Relaxed structures from a DFT study of Ta at the Σ5 (001) twist grain boundary in bcc Mo

They can include metastable forms and reference structures, such as a clean host or a free molecule. Learned potentials proposed many of the starting structures, and made any amorphous part.

A periodic cell (Mo163Ta), relaxed in r2SCAN with the first 32 atoms held:
164
Lattice="9.9636 0 0 0 9.9636 0 -1.9842 1.9842 26.1971" pbc="T T T"
Mo 8.542 0.077 0
Mo 5.398 1.915 0
Mo 3.56 5.059 0
Mo 0.416 6.897 0
Mo 2.547 2.244 0.391
Mo 6.412 4.729 0.389
Mo 7.529 7.226 0.391
Mo 1.431 9.711 0.389
Mo 3.637 0.346 1.726
Mo 0.344 1.646 1.73
Mo 8.619 5.328 1.726
Mo 5.326 6.629 1.73
Mo 7.367 2.426 1.924
Mo 4.48 3.487 1.946
Mo 1.596 4.55 1.923
Mo 2.384 7.408 1.924
Mo 9.462 8.469 1.946
Mo 6.578 9.532 1.923
Mo 4.986 2.981 24.251
Mo 1.066 5.079 24.274
Mo 3.925 5.868 24.273
Mo 0.004 7.963 24.251
Mo 6.049 10.062 24.274
Mo -1.057 10.85 24.273
Mo 1.845 2.138 24.471
Mo -1.837 3.827 24.467
Mo 6.827 7.12 24.471
Mo 3.145 8.81 24.467
Mo 6.228 4.914 25.808
Mo -1.239 6.03 25.807
Mo 1.246 9.896 25.808
Mo 3.743 11.012 25.807
Mo 8.487 0.494 3.419
Mo 5.457 1.498 3.413
Mo 2.483 2.452 3.398
Mo 9.463 3.485 3.409
Mo 6.479 4.522 3.397
Mo 3.505 5.477 3.417
Mo 0.475 6.479 3.414
Mo 7.465 7.435 3.4
Mo 4.481 8.468 3.411
Mo 1.497 9.503 3.397
Mo 3.486 0.488 4.942
Mo 0.494 1.505 4.942
Mo 8.471 5.47 4.946
Mo 5.476 6.484 4.944
Mo 7.469 2.49 4.987
Mo 4.484 3.484 4.995
Mo 1.499 4.482 4.989
Mo 2.487 7.472 4.987
Mo 9.466 8.469 5
Mo 6.478 9.464 4.992
Mo 2.49 2.488 6.547
Mo 9.463 3.485 6.544
Mo 6.471 4.485 6.543
Mo 4.485 8.47 6.547
Mo 1.49 9.463 6.54
Mo 5.481 1.492 6.551
Mo 3.489 5.48 6.552
Mo 0.494 6.474 6.554
Mo 7.473 7.472 6.55
Mo 8.473 10.456 6.558
Mo 0.482 1.485 8.093
Mo 7.475 2.489 8.113
Mo 4.501 3.486 8.136
Mo 1.484 4.506 8.137
Mo 8.459 5.478 8.106
Mo 5.479 6.481 8.101
Mo 2.494 7.473 8.112
Mo 3.49 10.45 8.097
Mo -0.495 8.452 8.154
Mo 6.48 9.473 8.15
Mo 5.48 1.491 9.696
Ta 2.493 2.526 9.709
Mo -0.481 3.476 9.688
Mo 6.459 4.487 9.684
Mo 3.49 5.448 9.696
Mo 0.497 6.474 9.696
Mo 7.476 7.503 9.696
Mo 4.509 8.458 9.686
Mo 1.477 9.467 9.689
Mo 8.465 10.419 9.702
Mo 0.482 1.469 11.19
Mo 7.57 2.548 11.178
Mo 8.367 5.413 11.178
Mo 5.479 6.476 11.17
Mo 2.587 7.521 11.174
Mo 3.405 10.366 11.2
Mo 4.626 3.349 11.381
Mo 1.356 4.625 11.383
Mo -0.362 8.31 11.371
Mo 6.347 9.606 11.368
Mo 2.424 2.709 12.719
Mo 3.55 5.247 12.727
Mo 7.406 7.699 12.713
Mo 8.537 10.223 12.719
Mo -0.472 3.121 13.068
Mo 6.446 4.844 13.063
Mo 4.513 8.096 13.06
Mo 1.477 9.817 13.068
Mo 6.723 2.038 13.502
Mo -0.74 5.922 13.503
Mo 1.737 7.018 13.501
Mo 4.247 10.911 13.519
Mo 4.829 3.161 14.83
Mo 1.157 4.807 14.827
Mo -0.158 8.139 14.824
Mo 6.145 9.778 14.819
Mo 1.927 1.883 15.025
Mo 4.06 6.085 15.023
Mo 6.907 6.86 15.021
Mo -0.921 11.064 15.023
Mo 7.972 3.981 15.059
Mo 2.994 8.961 15.059
Mo 6.939 1.979 16.494
Mo 0.002 3.005 16.516
Mo 2.993 3.982 16.516
Mo 5.984 4.958 16.522
Mo -0.953 5.981 16.498
Mo 1.956 6.962 16.495
Mo 4.985 7.986 16.517
Mo 7.976 8.962 16.516
Mo 1.003 9.939 16.52
Mo 4.03 10.963 16.501
Mo 4.975 2.987 18.043
Mo 1.009 4.975 18.047
Mo -0.007 7.969 18.041
Mo 5.992 9.957 18.045
Mo 1.997 1.982 18.095
Mo 7.975 3.979 18.105
Mo 3.99 5.977 18.088
Mo 6.979 6.963 18.095
Mo 2.993 8.961 18.105
Mo -0.992 10.958 18.087
Mo 6.975 1.99 19.64
Mo 2.994 3.977 19.648
Mo -0.992 5.972 19.649
Mo 1.993 6.972 19.641
Mo 7.976 8.959 19.648
Mo 3.99 10.954 19.649
Mo 0.004 2.986 19.653
Mo 5.986 4.973 19.659
Mo 4.986 7.968 19.653
Mo 1.004 9.955 19.658
Mo 4.986 2.984 21.196
Mo 1 4.981 21.204
Mo 3.989 5.968 21.212
Mo 0.004 7.966 21.196
Mo 5.982 9.963 21.203
Mo -0.993 10.95 21.211
Mo 1.988 1.988 21.252
Mo 7.986 3.976 21.255
Mo 6.97 6.97 21.252
Mo 3.004 8.958 21.255
Mo 6.976 2.007 22.78
Mo 0.004 2.983 22.789
Mo 2.997 3.957 22.785
Mo 6.021 4.98 22.801
Mo -1.029 5.966 22.798
Mo 1.994 6.989 22.78
Mo 4.986 7.964 22.789
Mo 7.978 8.939 22.785
Mo 1.038 9.962 22.801
Mo 3.953 10.948 22.798

A periodic cell (Mo163Ta), relaxed in r2SCAN with the first 32 atoms held:
164
Lattice="9.9636 0 0 0 9.9636 0 -1.9842 1.9842 26.1971" pbc="T T T"
Mo 8.542 0.077 0
Mo 5.398 1.915 0
Mo 3.56 5.059 0
Mo 0.416 6.897 0
Mo 2.547 2.244 0.391
Mo 6.412 4.729 0.389
Mo 7.529 7.226 0.391
Mo 1.431 9.711 0.389
Mo 3.637 0.346 1.726
Mo 0.344 1.646 1.73
Mo 8.619 5.328 1.726
Mo 5.326 6.629 1.73
Mo 7.367 2.426 1.924
Mo 4.48 3.487 1.946
Mo 1.596 4.55 1.923
Mo 2.384 7.408 1.924
Mo 9.462 8.469 1.946
Mo 6.578 9.532 1.923
Mo 4.986 2.981 24.251
Mo 1.066 5.079 24.274
Mo 3.925 5.868 24.273
Mo 0.004 7.963 24.251
Mo 6.049 10.062 24.274
Mo -1.057 10.85 24.273
Mo 1.845 2.138 24.471
Mo -1.837 3.827 24.467
Mo 6.827 7.12 24.471
Mo 3.145 8.81 24.467
Mo 6.228 4.914 25.808
Mo -1.239 6.03 25.807
Mo 1.246 9.896 25.808
Mo 3.743 11.012 25.807
Mo 8.488 0.495 3.416
Mo 5.457 1.497 3.41
Mo 2.483 2.453 3.398
Mo 9.464 3.486 3.407
Mo 6.481 4.522 3.393
Mo 3.506 5.476 3.415
Mo 0.475 6.48 3.412
Mo 7.465 7.436 3.397
Mo 4.48 8.467 3.407
Mo 1.497 9.504 3.394
Mo 3.487 0.488 4.946
Mo 0.494 1.504 4.946
Mo 8.469 5.469 4.947
Mo 5.476 6.486 4.943
Mo 7.468 2.49 4.985
Mo 4.482 3.486 4.999
Mo 1.498 4.483 4.993
Mo 2.486 7.473 4.987
Mo 9.466 8.467 5
Mo 6.481 9.464 4.992
Mo 5.476 1.494 6.548
Mo 2.489 2.488 6.544
Mo -0.495 3.485 6.54
Mo 6.476 4.487 6.538
Mo 7.472 7.474 6.545
Mo 4.483 8.467 6.543
Mo 1.489 9.468 6.535
Mo 8.472 0.496 6.552
Mo 3.488 5.473 6.553
Mo 0.494 6.476 6.555
Mo 0.496 1.494 8.114
Mo 7.472 2.491 8.107
Mo 4.481 3.477 8.15
Mo 8.466 5.476 8.107
Mo 5.477 6.476 8.094
Mo 2.49 7.475 8.114
Mo 6.479 9.473 8.148
Mo 3.485 10.46 8.1
Mo 1.492 4.496 8.15
Mo -0.495 8.454 8.152
Mo 5.48 1.493 9.678
Mo 2.5 2.522 9.684
Mo -0.485 3.494 9.673
Mo 6.455 4.492 9.676
Mo 3.483 5.442 9.697
Mo 0.498 6.476 9.701
Mo 7.477 7.506 9.693
Mo 4.505 8.458 9.681
Mo 1.482 9.456 9.668
Mo 8.46 10.426 9.689
Ta 0.499 1.494 11.233
Mo 7.557 2.555 11.179
Mo 8.374 5.434 11.173
Mo 5.481 6.475 11.152
Mo 2.585 7.514 11.171
Mo 3.404 10.394 11.18
Mo 4.632 3.336 11.361
Mo 1.362 4.611 11.381
Mo -0.364 8.338 11.379
Mo 6.33 9.614 11.364
Mo 2.483 2.724 12.735
Mo 3.576 5.243 12.713
Mo 7.388 7.706 12.71
Mo 8.481 10.224 12.738
Mo -0.564 3.247 13.003
Mo 1.562 9.702 13.006
Mo 6.424 4.901 13.098
Mo 4.535 8.051 13.089
Mo 6.705 2.068 13.515
Mo -0.745 5.962 13.513
Mo 1.747 6.987 13.511
Mo 4.26 10.88 13.518
Mo 4.8 3.173 14.819
Mo 1.15 4.787 14.817
Mo -0.147 8.158 14.821
Mo 6.169 9.771 14.813
Mo 1.914 1.869 15.009
Mo 4.06 6.074 15.032
Mo 6.906 6.871 15.031
Mo -0.911 11.076 15.011
Mo 7.955 3.994 15.067
Mo 3.011 8.952 15.068
Mo 6.938 1.982 16.489
Mo -0.001 3.006 16.511
Mo 2.989 3.976 16.519
Mo 5.98 4.961 16.531
Mo -0.951 5.988 16.498
Mo 1.954 6.957 16.494
Mo 4.988 7.985 16.527
Mo 7.979 8.97 16.519
Mo 1.005 9.941 16.517
Mo 4.029 10.963 16.493
Mo 4.972 2.987 18.04
Mo 1.007 4.974 18.045
Mo -0.005 7.971 18.041
Mo 5.993 9.959 18.043
Mo 1.995 1.981 18.089
Mo 7.975 3.981 18.106
Mo 3.988 5.977 18.092
Mo 6.979 6.965 18.1
Mo 2.993 8.962 18.106
Mo -0.991 10.961 18.082
Mo 6.973 1.991 19.639
Mo 2.992 3.976 19.648
Mo -0.993 5.974 19.649
Mo 1.993 6.972 19.64
Mo 7.976 8.961 19.648
Mo 3.991 10.955 19.648
Mo 0.002 2.987 19.651
Mo 5.984 4.973 19.661
Mo 4.987 7.969 19.656
Mo 1.005 9.956 19.656
Mo 1.987 1.989 21.249
Mo 4.986 2.984 21.196
Mo 0.999 4.981 21.203
Mo 3.987 5.969 21.213
Mo 0.005 7.967 21.195
Mo 5.982 9.964 21.203
Mo -0.993 10.951 21.209
Mo 7.986 3.976 21.255
Mo 6.97 6.971 21.253
Mo 3.004 8.959 21.256
Mo 6.976 2.007 22.779
Mo 0.004 2.983 22.788
Mo 2.996 3.957 22.785
Mo 6.02 4.98 22.801
Mo -1.03 5.967 22.798
Mo 1.994 6.989 22.78
Mo 4.987 7.965 22.79
Mo 7.979 8.94 22.785
Mo 1.038 9.963 22.8
Mo 3.952 10.948 22.797

A slab (Mo163Ta), relaxed in r2SCAN with the first 32 atoms held:
164
Lattice="9.9636 0 0 0 9.9636 0 0 0 38.3" pbc="T T F"
Mo 6.091 0.108 15.738
Mo 8.925 0.887 15.743
Mo 5.013 2.987 15.703
Mo 1.109 5.09 15.738
Mo 3.943 5.869 15.743
Mo 0.031 7.969 15.703
Mo 1.841 2.189 15.95
Mo 8.189 3.787 15.952
Mo 6.823 7.171 15.95
Mo 3.207 8.769 15.952
Mo 3.747 1.057 17.239
Mo 6.282 4.921 17.241
Mo 8.729 6.039 17.239
Mo 1.3 9.903 17.241
Mo 6.525 2.136 17.725
Mo 3.495 3.86 17.706
Mo 1.543 7.118 17.725
Mo 8.477 8.842 17.706
Mo 9.441 1.721 18.032
Mo 0.591 4.265 18.031
Mo 4.458 6.703 18.032
Mo 5.572 9.247 18.031
Mo 1.653 2.368 19.405
Mo 8.374 3.621 19.4
Mo 6.635 7.35 19.405
Mo 3.392 8.603 19.4
Mo 7.506 0.505 19.589
Mo 4.61 1.551 19.585
Mo 5.417 4.436 19.588
Mo 2.524 5.487 19.589
Mo 9.592 6.533 19.585
Mo 0.435 9.418 19.588
Mo 9.129 1.214 6.497
Mo 1.901 1.733 6.471
Mo 5.205 3.207 6.473
Mo 7.946 3.766 6.496
Mo 1.079 5.269 6.473
Mo 3.952 5.844 6.484
Mo 7.13 7.208 6.493
Mo 9.862 7.784 6.495
Mo 3.152 9.189 6.493
Mo 5.89 9.742 6.492
Mo 4.039 1.006 7.936
Mo 7.008 1.99 7.937
Mo 0.04 3.009 7.935
Ta 3.015 3.965 7.92
Mo 6.019 5.008 7.937
Mo 9 5.974 7.947
Mo 2.045 6.991 7.938
Mo 5.009 7.953 7.939
Mo 8.01 8.99 7.95
Mo 1.027 9.952 7.952
Mo 6.013 0.003 9.535
Mo 9.006 1.003 9.537
Mo 2.026 1.984 9.547
Mo 5.034 2.992 9.537
Mo 8.007 3.987 9.547
Mo 1.025 4.999 9.541
Mo 4.025 5.979 9.549
Mo 7.014 6.984 9.549
Mo 0.033 7.973 9.534
Mo 3.029 8.973 9.548
Mo 1.036 0.001 11.113
Mo 4.018 0.998 11.109
Mo 7.007 1.997 11.096
Mo 0.036 2.992 11.099
Mo 3.026 3.984 11.094
Mo 6.022 4.984 11.11
Mo 9.001 5.981 11.11
Mo 2.028 6.982 11.099
Mo 5.019 7.972 11.098
Mo 8.009 8.968 11.101
Mo 6.01 0.011 12.674
Mo 9.006 0.991 12.675
Mo 2.019 1.998 12.719
Mo 5.019 2.995 12.665
Mo 8.017 3.981 12.719
Mo 1.031 4.994 12.675
Mo 4.022 5.968 12.677
Mo 7 6.982 12.721
Mo 0.034 7.97 12.665
Mo 3.035 8.966 12.719
Mo 7.007 2.014 14.23
Mo 0.035 2.99 14.223
Mo 3.027 3.967 14.23
Mo 2.025 6.995 14.23
Mo 5.017 7.972 14.223
Mo 8.008 8.948 14.23
Mo 1.073 0.012 14.261
Mo 3.977 0.986 14.259
Mo 6.053 4.99 14.261
Mo 8.962 5.97 14.261
Mo 2.522 0.504 21.051
Mo 9.5 1.537 21.055
Mo 6.526 2.494 21.066
Mo 3.499 3.496 21.064
Mo 0.528 4.455 21.054
Mo 7.504 5.486 21.051
Mo 4.519 6.519 21.054
Mo 1.544 7.476 21.066
Mo 8.481 8.478 21.064
Mo 5.51 9.437 21.055
Mo 1.528 2.489 22.621
Mo 8.499 3.504 22.622
Mo 6.509 7.471 22.621
Mo 3.517 8.485 22.622
Mo 7.503 0.506 22.658
Mo 4.517 1.503 22.659
Mo 5.509 4.491 22.658
Mo 2.521 5.487 22.658
Mo 9.499 6.484 22.659
Mo 0.527 9.473 22.658
Mo 2.52 0.504 24.197
Mo 9.496 1.507 24.197
Mo 6.511 2.499 24.196
Mo 3.517 3.492 24.203
Mo 0.53 4.491 24.196
Mo 7.502 5.486 24.197
Mo 4.514 6.489 24.197
Mo 1.529 7.481 24.196
Mo 8.499 8.474 24.203
Mo 5.512 9.473 24.196
Mo 7.501 0.509 25.804
Mo 4.521 1.504 25.803
Mo 1.527 2.498 25.782
Mo 8.496 3.494 25.796
Mo 5.511 4.49 25.803
Mo 2.519 5.491 25.804
Mo 9.503 6.486 25.803
Mo 6.509 7.48 25.782
Mo 3.515 8.476 25.796
Mo 0.529 9.472 25.802
Mo 2.521 0.497 27.344
Mo 9.486 1.504 27.342
Mo 6.508 2.499 27.317
Mo 3.528 3.495 27.345
Mo 0.529 4.503 27.341
Mo 7.503 5.479 27.344
Mo 4.504 6.486 27.342
Mo 1.526 7.481 27.317
Mo 8.51 8.476 27.345
Mo 5.511 9.485 27.341
Mo 1.525 2.498 28.9
Mo 6.507 7.48 28.9
Mo 7.483 0.516 28.982
Mo 4.524 1.524 28.984
Mo 8.492 3.477 28.983
Mo 5.531 4.483 28.982
Mo 2.502 5.498 28.982
Mo 9.506 6.506 28.984
Mo 3.51 8.459 28.983
Mo 0.549 9.465 28.982
Mo 6.509 2.501 30.324
Mo 1.527 7.483 30.324
Mo 2.535 0.637 30.422
Mo 9.625 1.49 30.421
Mo 3.387 3.511 30.424
Mo 0.515 4.364 30.42
Mo 7.517 5.619 30.422
Mo 4.643 6.471 30.421
Mo 8.369 8.492 30.424
Mo 5.497 9.346 30.42
Mo 1.525 2.502 31.806
Mo 6.506 7.484 31.806

A slab (Mo163Ta), relaxed in r2SCAN with the first 32 atoms held:
164
Lattice="9.9636 0 0 0 9.9636 0 0 0 38.3" pbc="T T F"
Mo 6.091 0.108 15.738
Mo 8.925 0.887 15.743
Mo 5.013 2.987 15.703
Mo 1.109 5.09 15.738
Mo 3.943 5.869 15.743
Mo 0.031 7.969 15.703
Mo 1.841 2.189 15.95
Mo 8.189 3.787 15.952
Mo 6.823 7.171 15.95
Mo 3.207 8.769 15.952
Mo 3.747 1.057 17.239
Mo 6.282 4.921 17.241
Mo 8.729 6.039 17.239
Mo 1.3 9.903 17.241
Mo 6.525 2.136 17.725
Mo 3.495 3.86 17.706
Mo 1.543 7.118 17.725
Mo 8.477 8.842 17.706
Mo 9.441 1.721 18.032
Mo 0.591 4.265 18.031
Mo 4.458 6.703 18.032
Mo 5.572 9.247 18.031
Mo 1.653 2.368 19.405
Mo 8.374 3.621 19.4
Mo 6.635 7.35 19.405
Mo 3.392 8.603 19.4
Mo 7.506 0.505 19.589
Mo 4.61 1.551 19.585
Mo 5.417 4.436 19.588
Mo 2.524 5.487 19.589
Mo 9.592 6.533 19.585
Mo 0.435 9.418 19.588
Mo 6.081 0.141 6.484
Mo 8.955 0.713 6.473
Mo 2.092 2.216 6.496
Mo 4.832 2.774 6.473
Mo 8.136 4.248 6.471
Mo 0.906 4.767 6.497
Mo 4.147 6.202 6.493
Mo 6.885 6.758 6.494
Mo 0.175 8.162 6.495
Mo 2.908 8.734 6.492
Mo 1.037 0.007 7.947
Mo 4.017 0.974 7.937
Ta 7.021 2.016 7.921
Mo 0.032 2.973 7.935
Mo 3.028 3.992 7.937
Mo 5.998 4.975 7.937
Mo 2.026 6.955 7.949
Mo 5.026 7.992 7.94
Mo 7.991 8.953 7.938
Mo 9.009 5.993 7.952
Mo 6.01 0.002 9.549
Mo 9.01 0.982 9.542
Mo 2.028 1.994 9.547
Mo 5.001 2.99 9.537
Mo 8.009 3.997 9.548
Mo 1.029 4.978 9.537
Mo 4.022 5.978 9.535
Mo 7.006 6.972 9.549
Mo 0.039 7.971 9.534
Mo 3.021 8.961 9.549
Mo 4.012 0.996 11.11
Mo 7.009 1.996 11.095
Mo 0.036 2.988 11.099
Mo 3.028 3.983 11.096
Mo 6.016 4.982 11.109
Mo 8.998 5.979 11.113
Mo 2.025 6.976 11.101
Mo 5.016 7.972 11.098
Mo 8.006 8.962 11.1
Mo 1.033 9.963 11.11
Mo 6.011 0.011 12.676
Mo 9.002 0.986 12.675
Mo 2.017 1.998 12.719
Mo 5.015 2.985 12.665
Mo 8.014 3.981 12.72
Mo 1.027 4.989 12.674
Mo 4.023 5.968 12.674
Mo 6.998 6.977 12.719
Mo 0.035 7.973 12.665
Mo 3.034 8.961 12.721
Mo 7.006 2.012 14.23
Mo 0.034 2.989 14.223
Mo 3.026 3.964 14.229
Mo 2.024 6.995 14.231
Mo 5.016 7.971 14.223
Mo 8.008 8.947 14.23
Mo 1.07 0.008 14.261
Mo 3.979 0.988 14.261
Mo 6.054 4.992 14.259
Mo 8.959 5.966 14.26
Mo 2.522 0.504 21.051
Mo 9.501 1.537 21.054
Mo 6.526 2.494 21.066
Mo 3.499 3.496 21.064
Mo 0.528 4.455 21.055
Mo 7.504 5.486 21.051
Mo 4.519 6.518 21.055
Mo 1.545 7.475 21.066
Mo 8.481 8.478 21.064
Mo 5.51 9.437 21.054
Mo 1.528 2.488 22.621
Mo 8.499 3.503 22.622
Mo 6.51 7.47 22.621
Mo 3.518 8.485 22.622
Mo 7.503 0.505 22.658
Mo 4.517 1.502 22.659
Mo 5.509 4.49 22.658
Mo 2.522 5.487 22.658
Mo 9.499 6.484 22.658
Mo 0.527 9.472 22.658
Mo 2.521 0.503 24.197
Mo 9.496 1.506 24.197
Mo 6.511 2.498 24.196
Mo 3.518 3.491 24.203
Mo 0.531 4.49 24.196
Mo 7.503 5.484 24.197
Mo 4.515 6.488 24.197
Mo 1.529 7.48 24.196
Mo 8.499 8.473 24.203
Mo 5.513 9.471 24.196
Mo 7.502 0.508 25.804
Mo 4.522 1.503 25.803
Mo 1.528 2.497 25.782
Mo 8.497 3.492 25.796
Mo 5.511 4.489 25.802
Mo 2.52 5.49 25.804
Mo 9.504 6.484 25.803
Mo 6.51 7.479 25.782
Mo 3.515 8.474 25.796
Mo 0.53 9.47 25.803
Mo 2.521 0.495 27.344
Mo 9.487 1.502 27.342
Mo 6.509 2.498 27.317
Mo 3.529 3.493 27.345
Mo 0.53 4.501 27.341
Mo 7.503 5.477 27.344
Mo 4.505 6.484 27.342
Mo 1.527 7.479 27.317
Mo 8.511 8.475 27.345
Mo 5.512 9.483 27.341
Mo 1.526 2.496 28.899
Mo 6.507 7.478 28.9
Mo 7.484 0.514 28.982
Mo 4.525 1.522 28.984
Mo 8.493 3.476 28.983
Mo 5.532 4.481 28.982
Mo 2.503 5.496 28.982
Mo 9.507 6.504 28.984
Mo 3.511 8.457 28.983
Mo 0.55 9.463 28.982
Mo 6.51 2.499 30.324
Mo 1.529 7.481 30.324
Mo 2.536 0.636 30.422
Mo 9.625 1.488 30.421
Mo 3.387 3.509 30.424
Mo 0.516 4.362 30.42
Mo 7.518 5.618 30.422
Mo 4.643 6.47 30.421
Mo 8.369 8.491 30.424
Mo 5.498 9.344 30.42
Mo 1.525 2.499 31.806
Mo 6.506 7.481 31.806

A slab (Mo163Ta), relaxed in r2SCAN with the first 32 atoms held:
164
Lattice="9.9636 0 0 0 9.9636 0 0 0 38.3" pbc="T T F"
Mo 6.091 0.108 15.738
Mo 8.925 0.887 15.743
Mo 5.013 2.987 15.703
Mo 1.109 5.09 15.738
Mo 3.943 5.869 15.743
Mo 0.031 7.969 15.703
Mo 1.841 2.189 15.95
Mo 8.189 3.787 15.952
Mo 6.823 7.171 15.95
Mo 3.207 8.769 15.952
Mo 3.747 1.057 17.239
Mo 6.282 4.921 17.241
Mo 8.729 6.039 17.239
Mo 1.3 9.903 17.241
Mo 6.525 2.136 17.725
Mo 3.495 3.86 17.706
Mo 1.543 7.118 17.725
Mo 8.477 8.842 17.706
Mo 9.441 1.721 18.032
Mo 0.591 4.265 18.031
Mo 4.458 6.703 18.032
Mo 5.572 9.247 18.031
Mo 1.653 2.368 19.405
Mo 8.374 3.621 19.4
Mo 6.635 7.35 19.405
Mo 3.392 8.603 19.4
Mo 7.506 0.505 19.589
Mo 4.61 1.551 19.585
Mo 5.417 4.436 19.588
Mo 2.524 5.487 19.589
Mo 9.592 6.533 19.585
Mo 0.435 9.418 19.588
Ta 6.184 9.875 6.413
Mo 8.784 1.114 6.503
Mo 2.248 1.884 6.502
Mo 4.768 3.076 6.501
Mo 8.243 3.901 6.501
Mo 0.811 5.103 6.494
Mo 4.234 5.835 6.498
Mo 6.778 7.063 6.505
Mo 0.268 7.862 6.494
Mo 2.803 9.097 6.504
Mo 1.022 0.007 7.948
Mo 0.057 2.983 7.94
Mo 3.007 3.993 7.949
Mo 6.028 4.964 7.942
Mo 8.994 5.976 7.949
Mo 2.041 6.97 7.942
Mo 5.004 7.969 7.948
Mo 4.036 0.984 7.967
Mo 7.003 1.999 7.95
Mo 8.03 8.951 7.951
Mo 9.001 0.993 9.54
Mo 2.035 1.988 9.548
Mo 5.015 2.991 9.539
Mo 8.009 3.976 9.546
Mo 1.024 4.987 9.535
Mo 4.029 5.975 9.535
Mo 7.007 6.972 9.549
Mo 0.029 7.973 9.527
Mo 6.016 9.961 9.527
Mo 3.016 8.963 9.555
Mo 4.016 0.993 11.12
Mo 7.007 1.993 11.103
Mo 0.033 2.987 11.099
Mo 3.026 3.977 11.103
Mo 6.02 4.979 11.107
Mo 8.997 5.979 11.111
Mo 2.031 6.974 11.102
Mo 5.02 7.968 11.104
Mo 8.009 8.963 11.105
Mo 1.035 9.96 11.112
Mo 6.013 0.006 12.672
Mo 9.001 0.987 12.675
Mo 2.019 1.995 12.72
Mo 5.013 2.99 12.666
Mo 8.016 3.978 12.72
Mo 1.027 4.991 12.673
Mo 4.023 5.968 12.672
Mo 6.996 6.977 12.719
Mo 0.032 7.968 12.662
Mo 3.032 8.962 12.72
Mo 7.008 2.012 14.231
Mo 0.034 2.988 14.224
Mo 3.026 3.964 14.232
Mo 2.026 6.993 14.233
Mo 5.016 7.971 14.224
Mo 8.007 8.945 14.231
Mo 1.073 0.006 14.262
Mo 3.976 0.987 14.264
Mo 6.052 4.99 14.261
Mo 8.963 5.968 14.261
Mo 2.522 0.503 21.052
Mo 9.5 1.536 21.055
Mo 6.526 2.493 21.066
Mo 3.499 3.495 21.064
Mo 0.528 4.454 21.054
Mo 7.504 5.485 21.051
Mo 4.519 6.518 21.054
Mo 1.544 7.475 21.066
Mo 8.481 8.478 21.064
Mo 5.51 9.436 21.055
Mo 1.528 2.487 22.621
Mo 8.499 3.502 22.622
Mo 6.509 7.469 22.621
Mo 3.517 8.484 22.622
Mo 7.503 0.504 22.658
Mo 4.517 1.501 22.658
Mo 5.509 4.489 22.658
Mo 2.521 5.486 22.658
Mo 9.499 6.483 22.658
Mo 0.527 9.471 22.658
Mo 2.52 0.502 24.197
Mo 9.496 1.505 24.197
Mo 6.511 2.497 24.196
Mo 3.517 3.49 24.203
Mo 0.53 4.489 24.196
Mo 7.502 5.484 24.197
Mo 4.514 6.487 24.197
Mo 1.529 7.479 24.196
Mo 8.499 8.472 24.203
Mo 5.512 9.47 24.197
Mo 7.501 0.507 25.804
Mo 4.521 1.502 25.803
Mo 1.527 2.496 25.782
Mo 8.496 3.491 25.796
Mo 5.511 4.487 25.802
Mo 2.519 5.489 25.804
Mo 9.503 6.483 25.803
Mo 6.509 7.478 25.782
Mo 3.514 8.473 25.796
Mo 0.529 9.469 25.803
Mo 2.521 0.494 27.345
Mo 9.486 1.501 27.342
Mo 6.508 2.496 27.317
Mo 3.528 3.492 27.345
Mo 0.529 4.5 27.341
Mo 7.503 5.476 27.344
Mo 4.504 6.483 27.342
Mo 1.526 7.478 27.317
Mo 8.51 8.473 27.345
Mo 5.511 9.482 27.341
Mo 1.525 2.495 28.9
Mo 6.507 7.477 28.9
Mo 7.483 0.513 28.982
Mo 4.524 1.521 28.984
Mo 8.491 3.474 28.983
Mo 5.53 4.48 28.982
Mo 2.501 5.495 28.982
Mo 9.506 6.502 28.984
Mo 3.51 8.456 28.983
Mo 0.549 9.462 28.982
Mo 6.509 2.498 30.324
Mo 1.527 7.48 30.324
Mo 2.535 0.634 30.422
Mo 9.625 1.485 30.421
Mo 3.388 3.507 30.424
Mo 0.515 4.361 30.42
Mo 7.517 5.616 30.422
Mo 4.643 6.469 30.421
Mo 8.369 8.49 30.424
Mo 5.496 9.342 30.42
Mo 1.524 2.499 31.805
Mo 6.507 7.48 31.806
